Relaxed structures from a DFT study of P substituting for Ru at the coincidence interface of RuAl(110) with Si-terminated 3C-SiC(111)

They can include metastable forms and reference structures, such as a clean host or a free molecule. Learned potentials proposed many of the starting structures, and made any amorphous part.

A periodic cell (Al78C80Ru78Si80), relaxed in r2SCAN with the first 66 atoms held:
316
Lattice="-8.9482 8.4365 0 -5.9655 -12.6547 0 -0.5415 -0.1772 22.9711" pbc="T T T"
Si -8.289 -10.577 20.204
Si -5.266 -9.76 20.234
Si -10.53 -8.459 20.198
Si -4.512 -6.818 20.2
Si -12.781 -6.377 20.186
Si -9.772 -5.571 20.23
Si -6.78 -4.674 20.187
Si -14.988 -4.277 20.176
Si -3.815 -3.89 20.176
Si -11.979 -3.455 20.225
Si -9.026 -2.583 20.207
Si -6.049 -1.75 20.206
Si -3.044 -0.958 20.249
Si -11.249 -0.465 20.199
Si -8.294 0.38 20.213
Si -5.274 1.254 20.211
Si -10.504 2.497 20.154
Si -7.533 3.328 20.23
Si -9.776 5.386 20.202
Si -7.515 -7.658 20.253
C -7.003 -9.369 20.807
C -9.242 -7.257 20.842
C -3.278 -5.556 20.793
C -11.516 -5.171 20.834
C -8.513 -4.281 20.769
C -5.529 -3.414 20.829
C -2.553 -2.675 20.818
C -10.742 -2.168 20.755
C -12.961 -0.067 20.777
C -10.011 0.809 20.804
C -7.011 1.589 20.839
C -9.258 3.713 20.79
C -6.299 4.602 20.774
C -8.579 6.693 20.828
C -6.235 -6.356 20.936
C -13.73 -3.068 20.883
C -7.768 -1.312 20.882
C -4.812 -0.457 20.858
C -1.851 0.372 20.894
C -4.04 2.533 20.858
Ru -6.372 -0.106 22.499
Ru -6.388 -4.475 22.636
Ru -15.377 -4.432 22.608
Ru -3.488 -0.151 22.619
Ru -9.481 -8.559 22.699
Ru -6.478 -8.618 22.744
Ru -3.326 -4.41 22.695
Ru -9.369 -4.341 22.678
Ru -9.439 -0.077 22.74
Al -11.008 1.851 22.734
Al -10.937 -6.439 22.801
Ru -12.351 -4.352 22.76
Al -4.968 -2.362 22.795
Al -2.024 -2.256 22.817
Al -10.909 -2.214 22.808
Al -7.884 -2.237 22.832
Al -7.847 1.945 22.787
Ru -6.439 4.141 22.818
Al -7.944 6.161 22.79
Al -7.885 -10.7 22.891
Al -7.975 -6.51 22.857
Al -4.991 -6.472 22.894
Al -13.923 -2.303 22.874
Ru -12.575 -0.149 22.872
Al -4.851 2.02 22.853
Ru -9.382 3.953 22.886
Al -7.372 -4.174 1.829
Al -4.392 -4.195 1.836
Ru -5.882 -2.075 1.834
Al -4.425 0.031 1.848
Ru -8.902 2.194 1.818
Ru -8.887 6.335 1.834
Ru -5.906 -10.533 1.91
Al -10.324 -8.398 1.904
Al -7.416 -8.399 1.863
Ru -11.862 -6.289 1.897
Ru -8.9 -6.258 1.888
Ru -5.92 -6.292 1.931
Al -13.362 -4.191 1.9
Al -10.407 -4.158 1.912
Ru -8.871 -2.075 1.858
Ru -2.936 -2.052 1.862
Ru -11.875 -2.047 1.888
Al -10.334 0.031 1.903
Al -7.378 0.038 1.858
Al -1.399 0.012 1.887
Ru -11.868 2.116 1.904
Ru -5.882 2.14 1.854
Ru -2.897 2.109 1.905
Al -4.479 -8.408 1.986
Al -10.456 4.268 1.953
Al -7.352 4.263 1.987
Al -7.373 -10.519 4.029
Ru -8.869 -8.399 3.986
Ru -5.928 -8.401 4.023
Al -10.379 -6.282 4.01
Al -7.401 -6.277 4.016
Al -4.412 -6.29 4.036
Ru -14.85 -4.189 3.995
Ru -11.885 -4.178 4
Ru -8.88 -4.165 3.969
Ru -5.896 -4.168 3.958
Ru -2.949 -4.175 4.001
Al -13.364 -2.064 4.035
Al -10.389 -2.059 3.989
Al -7.388 -2.057 3.98
Al -4.407 -2.059 3.999
Al -1.429 -2.072 3.997
Ru -5.903 0.044 3.956
Ru -2.915 0.033 3.983
Ru -11.867 0.05 4.017
Ru -8.885 0.056 3.972
Al -4.413 2.146 3.999
Al -10.376 2.157 4.011
Al -7.42 2.157 3.978
Ru -8.906 4.26 3.997
Ru -5.886 4.256 3.996
Al -7.412 6.358 3.994
Al -10.381 -8.384 6.074
Al -7.385 -8.391 6.111
Al -4.421 -8.383 6.12
Ru -11.898 -6.267 6.102
Ru -8.875 -6.273 6.104
Ru -5.904 -6.277 6.149
Al -13.383 -4.158 6.109
Al -10.379 -4.165 6.057
Al -7.394 -4.16 6.054
Al -4.42 -4.168 6.101
Ru -8.913 -2.05 6.081
Ru -5.896 -2.063 6.097
Ru -2.908 -2.065 6.139
Ru -11.87 -2.042 6.147
Al -4.409 0.046 6.061
Al -1.426 0.045 6.108
Al -10.381 0.062 6.102
Al -7.409 0.054 6.067
Ru -2.914 2.148 6.096
Ru -8.907 2.175 6.143
Ru -5.933 2.159 6.082
Al -10.387 4.271 6.106
Al -7.414 4.269 6.068
Ru -8.896 6.373 6.145
Ru -5.9 -10.497 6.164
Ru -11.87 2.166 6.154
Ru -8.898 -4.163 8.139
Al -7.437 -2.047 8.099
Ru -5.893 0.044 8.138
Al -4.451 2.168 8.102
Al -7.415 -10.502 8.233
Ru -8.891 -8.39 8.159
Al -10.371 -6.273 8.15
Ru -14.864 -4.18 8.245
Ru -11.854 -4.154 8.171
Ru -5.942 -4.201 8.194
Ru -2.922 -4.183 8.232
Al -4.383 -2.08 8.23
Al -10.388 -2.011 8.246
Ru -2.944 0.044 8.206
Ru -8.896 0.092 8.2
Al -7.382 2.178 8.24
Ru -8.881 4.302 8.235
Ru -5.946 4.303 8.155
Ru -5.903 -8.348 8.258
Al -7.422 -6.292 8.27
Al -4.435 -6.258 8.318
Al -13.327 -2.03 8.28
Al -1.443 -2.046 8.317
Ru -11.882 0.132 8.255
Al -10.365 2.195 8.336
Al -7.417 6.417 8.288
Al -10.422 -8.354 10.1
Al -7.451 -8.459 10.187
Al -7.512 -4.186 10.187
Al -13.268 -4.084 10.19
Al -4.507 -4.109 10.166
Al -10.313 -4.044 10.197
Ru -6.034 -2.056 10.209
Al -10.399 0.122 10.246
Al -7.305 0.116 10.18
Al -10.312 4.315 10.215
Al -7.372 4.311 10.213
Al -4.428 -8.393 10.291
Ru -8.817 -2.014 10.309
Al -4.472 -0.061 10.257
Al -1.526 0.082 10.258
Ru -5.73 2.148 10.333
Ru -3.017 2.163 10.337
Ru -5.894 -10.504 10.355
Ru -11.833 -6.252 10.351
Ru -9.056 -6.257 10.36
Ru -2.969 -2.076 10.502
Ru -11.818 -2.017 10.457
Ru -8.783 2.13 10.529
Ru -11.977 2.329 10.688
Ru -6.09 -6.287 10.834
Ru -8.846 6.554 10.797
Si -10.392 2.404 12.545
Si -8.293 -10.571 12.603
Si -5.356 -9.782 12.583
Si -4.507 -6.834 12.627
Si -12.737 -6.402 12.563
Si -9.746 -5.52 12.573
Si -15.013 -4.223 12.635
Si -3.801 -3.78 12.64
Si -11.997 -3.308 12.614
Si -9.041 -2.549 12.631
Si -6.066 -1.676 12.559
Si -3.087 -0.891 12.633
Si -11.315 -0.597 12.637
Si -5.338 1.297 12.623
Si -7.606 3.235 12.613
Si -10.561 -8.528 12.666
Si -7.581 -7.6 12.659
Si -6.778 -4.64 12.682
Si -8.328 0.458 12.658
Si -9.832 5.425 12.696
C -3.27 -5.526 13.145
C -6.282 -6.366 13.207
C -11.508 -5.075 13.19
C -6.339 4.558 13.249
C -8.522 6.697 13.178
C -7.067 -9.299 13.284
C -9.312 -7.226 13.276
C -8.519 -4.252 13.284
C -5.535 -3.386 13.27
C -13.753 -3.006 13.298
C -2.571 -2.565 13.344
C -7.787 -1.269 13.268
C -4.816 -0.426 13.261
C -13.038 -0.087 13.274
C -1.831 0.382 13.273
C -10.072 0.73 13.303
C -4.056 2.486 13.345
C -9.306 3.748 13.308
C -10.731 -2.185 13.406
C -7.051 1.63 13.375
Si -3.289 -5.552 15.113
Si -11.516 -5.103 15.121
Si -6.314 4.579 15.149
Si -8.541 6.692 15.144
Si -7.057 -9.314 15.171
Si -9.29 -7.222 15.175
Si -6.283 -6.38 15.158
Si -8.53 -4.257 15.168
Si -5.546 -3.403 15.159
Si -13.761 -3 15.172
Si -2.585 -2.577 15.211
Si -10.759 -2.168 15.231
Si -7.789 -1.292 15.165
Si -4.814 -0.443 15.155
Si -13.02 -0.07 15.162
Si -1.83 0.384 15.166
Si -10.039 0.764 15.176
Si -7.044 1.639 15.214
Si -4.056 2.489 15.208
Si -9.296 3.737 15.178
C -5.031 -5.118 15.734
C -6.548 -11.011 15.792
C -8.775 -8.898 15.827
C -5.797 -8.066 15.793
C -11.031 -6.797 15.766
C -8.02 -5.961 15.774
C -13.261 -4.705 15.76
C -10.265 -3.872 15.817
C -7.277 -2.996 15.789
C -4.312 -2.141 15.802
C -12.511 -1.751 15.812
C -1.319 -1.316 15.787
C -9.512 -0.902 15.829
C -6.535 -0.05 15.825
C -3.554 0.79 15.818
C -11.774 1.203 15.77
C -8.795 2.046 15.801
C -5.797 2.908 15.818
C -11.031 4.154 15.785
C -8.045 5.005 15.776
Si -6.544 -11.006 17.682
Si -8.775 -8.893 17.71
Si -5.789 -8.072 17.698
Si -11.027 -6.799 17.671
Si -8.023 -5.965 17.686
Si -5.038 -5.122 17.652
Si -13.257 -4.697 17.666
Si -10.267 -3.862 17.704
Si -7.281 -2.998 17.679
Si -4.312 -2.155 17.69
Si -12.503 -1.745 17.695
Si -1.323 -1.324 17.689
Si -9.516 -0.893 17.696
Si -6.538 -0.042 17.704
Si -3.556 0.794 17.702
Si -11.765 1.202 17.666
Si -8.779 2.047 17.684
Si -5.794 2.915 17.693
Si -11.027 4.154 17.673
Si -8.041 4.998 17.678
C -8.274 -10.6 18.322
C -5.284 -9.774 18.32
C -10.513 -8.477 18.302
C -7.508 -7.638 18.34
C -4.546 -6.803 18.3
C -12.771 -6.384 18.292
C -9.765 -5.557 18.319
C -6.767 -4.702 18.286
C -14.999 -4.268 18.296
C -3.811 -3.854 18.281
C -12.013 -3.448 18.312
C -9.004 -2.589 18.313
C -6.037 -1.737 18.325
C -3.061 -0.904 18.341
C -11.252 -0.479 18.292
C -8.271 0.362 18.323
C -5.282 1.225 18.326
C -10.518 2.462 18.279
C -7.529 3.304 18.313
C -9.775 5.416 18.295

A periodic cell (Al78C80PRu77Si80), relaxed in r2SCAN with the first 66 atoms held:
316
Lattice="-8.9482 8.4365 0 -5.9655 -12.6547 0 -0.5415 -0.1772 22.9711" pbc="T T T"
Si -8.289 -10.577 20.204
Si -5.266 -9.76 20.234
Si -10.53 -8.459 20.198
Si -4.512 -6.818 20.2
Si -12.781 -6.377 20.186
Si -9.772 -5.571 20.23
Si -6.78 -4.674 20.187
Si -14.988 -4.277 20.176
Si -3.815 -3.89 20.176
Si -11.979 -3.455 20.225
Si -9.026 -2.583 20.207
Si -6.049 -1.75 20.206
Si -3.044 -0.958 20.249
Si -11.249 -0.465 20.199
Si -8.294 0.38 20.213
Si -5.274 1.254 20.211
Si -10.504 2.497 20.154
Si -7.533 3.328 20.23
Si -9.776 5.386 20.202
Si -7.515 -7.658 20.253
C -7.003 -9.369 20.807
C -9.242 -7.257 20.842
C -3.278 -5.556 20.793
C -11.516 -5.171 20.834
C -8.513 -4.281 20.769
C -5.529 -3.414 20.829
C -2.553 -2.675 20.818
C -10.742 -2.168 20.755
C -12.961 -0.067 20.777
C -10.011 0.809 20.804
C -7.011 1.589 20.839
C -9.258 3.713 20.79
C -6.299 4.602 20.774
C -8.579 6.693 20.828
C -6.235 -6.356 20.936
C -13.73 -3.068 20.883
C -7.768 -1.312 20.882
C -4.812 -0.457 20.858
C -1.851 0.372 20.894
C -4.04 2.533 20.858
Ru -6.372 -0.106 22.499
Ru -6.388 -4.475 22.636
Ru -15.377 -4.432 22.608
Ru -3.488 -0.151 22.619
Ru -9.481 -8.559 22.699
Ru -6.478 -8.618 22.744
Ru -3.326 -4.41 22.695
Ru -9.369 -4.341 22.678
Ru -9.439 -0.077 22.74
Al -11.008 1.851 22.734
Al -10.937 -6.439 22.801
Ru -12.351 -4.352 22.76
Al -4.968 -2.362 22.795
Al -2.024 -2.256 22.817
Al -10.909 -2.214 22.808
Al -7.884 -2.237 22.832
Al -7.847 1.945 22.787
Ru -6.439 4.141 22.818
Al -7.944 6.161 22.79
Al -7.885 -10.7 22.891
Al -7.975 -6.51 22.857
Al -4.991 -6.472 22.894
Al -13.923 -2.303 22.874
Ru -12.575 -0.149 22.872
Al -4.851 2.02 22.853
Ru -9.382 3.953 22.886
Al -7.363 -4.181 1.834
Al -4.388 -4.197 1.841
Ru -5.88 -2.079 1.833
Al -7.394 0.037 1.824
Al -4.411 0.026 1.835
Ru -8.902 2.195 1.821
Ru -8.879 6.33 1.835
Ru -5.898 -10.537 1.911
Al -10.314 -8.405 1.908
Al -7.407 -8.403 1.869
Ru -11.853 -6.299 1.897
Ru -8.892 -6.266 1.89
Ru -5.912 -6.297 1.933
Al -13.337 -4.197 1.876
Al -10.395 -4.167 1.907
Ru -11.865 -2.05 1.89
Ru -8.868 -2.081 1.861
Ru -2.93 -2.061 1.864
Al -10.329 0.03 1.906
Al -1.396 0.008 1.874
Ru -11.862 2.118 1.91
Ru -5.878 2.136 1.851
Ru -2.89 2.108 1.904
Al -4.471 -8.409 1.988
Al -10.452 4.267 1.96
Al -7.348 4.258 1.992
Ru -14.798 -4.201 3.941
Ru -5.945 0.036 3.885
Al -7.367 -10.531 4.043
Ru -8.856 -8.431 4.002
Ru -5.912 -8.418 4.032
Al -10.36 -6.301 4.008
Al -7.39 -6.296 4.016
Al -4.394 -6.294 4.044
Ru -11.862 -4.189 3.995
Ru -8.87 -4.177 3.968
Ru -5.879 -4.182 3.966
Ru -2.937 -4.155 4.022
Al -13.337 -2.067 4.036
Al -10.37 -2.064 4
Al -7.38 -2.08 3.988
Al -4.4 -2.064 3.999
Al -1.416 -2.075 4.016
Ru -11.849 0.047 4.019
Ru -2.896 0.019 3.972
Ru -8.87 0.052 3.976
Al -4.396 2.133 4.003
Al -10.366 2.159 4.022
Al -7.415 2.164 3.985
Ru -5.868 4.246 3.995
Ru -8.9 4.259 4.008
Al -7.393 6.341 4.006
Al -4.547 0.035 5.856
Al -1.28 0.031 5.957
Al -10.352 -8.41 6.077
Al -7.375 -8.423 6.114
Al -4.388 -8.389 6.124
Ru -11.861 -6.284 6.103
Ru -8.86 -6.293 6.105
Ru -5.891 -6.294 6.147
Al -13.35 -4.182 6.097
Al -10.358 -4.174 6.066
Al -7.385 -4.177 6.055
Al -4.379 -4.172 6.125
Ru -8.881 -2.056 6.095
Ru -5.871 -2.092 6.106
Al -7.367 0.04 6.078
Al -10.358 0.054 6.11
Ru -5.911 2.152 6.089
Al -10.389 4.284 6.131
Al -7.392 4.259 6.064
Ru -5.869 -10.521 6.174
Ru -11.843 -2.057 6.152
Ru -2.906 2.003 6.205
Ru -11.844 2.172 6.162
Ru -8.887 2.166 6.152
Ru -8.881 6.359 6.176
Ru -2.899 -1.937 6.256
P -3.031 0.077 7.799
Ru -8.88 -4.174 8.146
Al -7.372 -2.063 8.126
Ru -5.674 0.018 8.149
Al -4.506 2.28 8.143
Al -7.308 -10.436 8.227
Ru -8.864 -8.419 8.176
Al -10.345 -6.283 8.158
Ru -14.895 -4.218 8.243
Ru -11.847 -4.171 8.179
Ru -5.926 -4.246 8.194
Ru -8.826 0.067 8.196
Al -7.336 2.138 8.247
Ru -8.839 4.255 8.24
Ru -5.934 4.316 8.168
Ru -5.866 -8.338 8.261
Al -7.417 -6.31 8.273
Al -4.383 -6.275 8.292
Ru -2.882 -4.167 8.301
Al -4.399 -2.2 8.287
Al -13.306 -2.042 8.293
Al -10.353 -2.03 8.252
Ru -11.845 0.099 8.257
Al -10.339 2.154 8.326
Al -7.396 6.406 8.299
Al -1.375 -2.138 8.399
Al -10.378 -8.431 10.124
Al -7.417 -8.47 10.196
Al -7.49 -4.201 10.185
Al -4.528 -4.219 10.185
Al -13.248 -4.104 10.193
Al -10.291 -4.057 10.199
Al -1.554 0.005 10.239
Al -10.357 0.078 10.237
Al -7.228 0.067 10.159
Al -10.216 4.183 10.248
Al -7.338 4.279 10.222
Al -4.406 -8.435 10.291
Ru -5.953 -2.086 10.252
Ru -8.777 -2.034 10.318
Ru -5.726 2.103 10.348
Ru -2.904 2.08 10.265
Ru -5.901 -10.546 10.357
Ru -11.797 -6.292 10.361
Ru -9.046 -6.284 10.373
Al -4.39 -0.111 10.356
Ru -11.793 -2.043 10.461
Ru -8.749 2.075 10.536
Ru -11.951 2.223 10.646
Ru -6.065 -6.291 10.827
Ru -8.83 6.584 10.78
Ru -2.868 -2.415 10.94
Si -10.408 2.392 12.54
Si -8.339 -10.552 12.568
Si -5.369 -9.785 12.581
Si -4.515 -6.839 12.617
Si -12.752 -6.395 12.559
Si -9.758 -5.521 12.578
Si -15.022 -4.213 12.625
Si -12.005 -3.307 12.616
Si -9.051 -2.55 12.634
Si -6.075 -1.674 12.579
Si -11.325 -0.597 12.634
Si -8.342 0.468 12.648
Si -5.369 1.318 12.636
Si -7.622 3.234 12.62
Si -10.594 -8.508 12.678
Si -7.603 -7.587 12.653
Si -6.796 -4.64 12.684
Si -3.862 -3.808 12.684
Si -3.121 -0.805 12.723
Si -9.834 5.416 12.669
C -6.295 -6.364 13.205
C -3.288 -5.532 13.155
C -11.522 -5.074 13.192
C -8.542 6.702 13.174
C -7.09 -9.295 13.263
C -9.33 -7.221 13.29
C -8.534 -4.252 13.288
C -5.567 -3.385 13.303
C -13.763 -3.003 13.302
C -2.6 -2.543 13.258
C -7.799 -1.261 13.267
C -4.848 -0.401 13.289
C -13.05 -0.09 13.273
C -1.835 0.413 13.282
C -10.085 0.727 13.309
C -4.079 2.501 13.347
C -9.328 3.746 13.301
C -6.367 4.567 13.261
C -10.74 -2.183 13.409
C -7.074 1.636 13.39
Si -3.304 -5.552 15.117
Si -11.527 -5.102 15.122
Si -8.551 6.695 15.136
Si -7.071 -9.31 15.159
Si -9.301 -7.218 15.181
Si -6.294 -6.378 15.156
Si -8.542 -4.255 15.172
Si -5.568 -3.402 15.177
Si -13.77 -2.997 15.173
Si -2.603 -2.56 15.175
Si -10.768 -2.165 15.233
Si -7.803 -1.287 15.167
Si -4.833 -0.428 15.179
Si -13.031 -0.069 15.16
Si -1.837 0.4 15.172
Si -10.051 0.766 15.178
Si -7.062 1.647 15.223
Si -4.072 2.499 15.207
Si -9.311 3.743 15.172
Si -6.33 4.584 15.156
C -5.043 -5.117 15.742
C -6.555 -11.002 15.793
C -8.785 -8.895 15.827
C -5.808 -8.065 15.788
C -11.043 -6.794 15.77
C -8.029 -5.958 15.778
C -13.273 -4.703 15.759
C -10.276 -3.87 15.819
C -7.294 -2.99 15.797
C -4.321 -2.135 15.792
C -12.519 -1.748 15.813
C -1.336 -1.314 15.767
C -9.523 -0.899 15.832
C -6.552 -0.043 15.834
C -3.564 0.8 15.822
C -11.786 1.206 15.773
C -8.812 2.054 15.804
C -5.811 2.913 15.823
C -11.048 4.173 15.761
C -8.061 5.01 15.777
Si -6.55 -11.002 17.683
Si -8.781 -8.891 17.71
Si -5.796 -8.071 17.695
Si -11.034 -6.797 17.673
Si -8.028 -5.963 17.687
Si -5.046 -5.122 17.655
Si -13.264 -4.696 17.665
Si -10.274 -3.86 17.705
Si -7.291 -2.995 17.684
Si -4.315 -2.153 17.688
Si -12.509 -1.743 17.696
Si -1.333 -1.323 17.682
Si -9.523 -0.891 17.698
Si -6.547 -0.038 17.71
Si -3.562 0.8 17.706
Si -11.772 1.204 17.668
Si -8.789 2.052 17.685
Si -5.801 2.919 17.696
Si -11.036 4.164 17.664
Si -8.049 5.001 17.678
C -8.279 -10.597 18.323
C -5.289 -9.771 18.32
C -10.519 -8.475 18.302
C -7.513 -7.636 18.34
C -4.553 -6.802 18.301
C -12.778 -6.382 18.292
C -9.77 -5.556 18.32
C -6.774 -4.699 18.288
C -15.007 -4.268 18.291
C -3.818 -3.851 18.279
C -12.019 -3.447 18.313
C -9.012 -2.587 18.316
C -6.041 -1.735 18.323
C -3.066 -0.901 18.338
C -11.257 -0.477 18.293
C -8.279 0.366 18.325
C -5.288 1.228 18.327
C -10.528 2.47 18.274
C -7.537 3.307 18.314
C -9.783 5.42 18.292
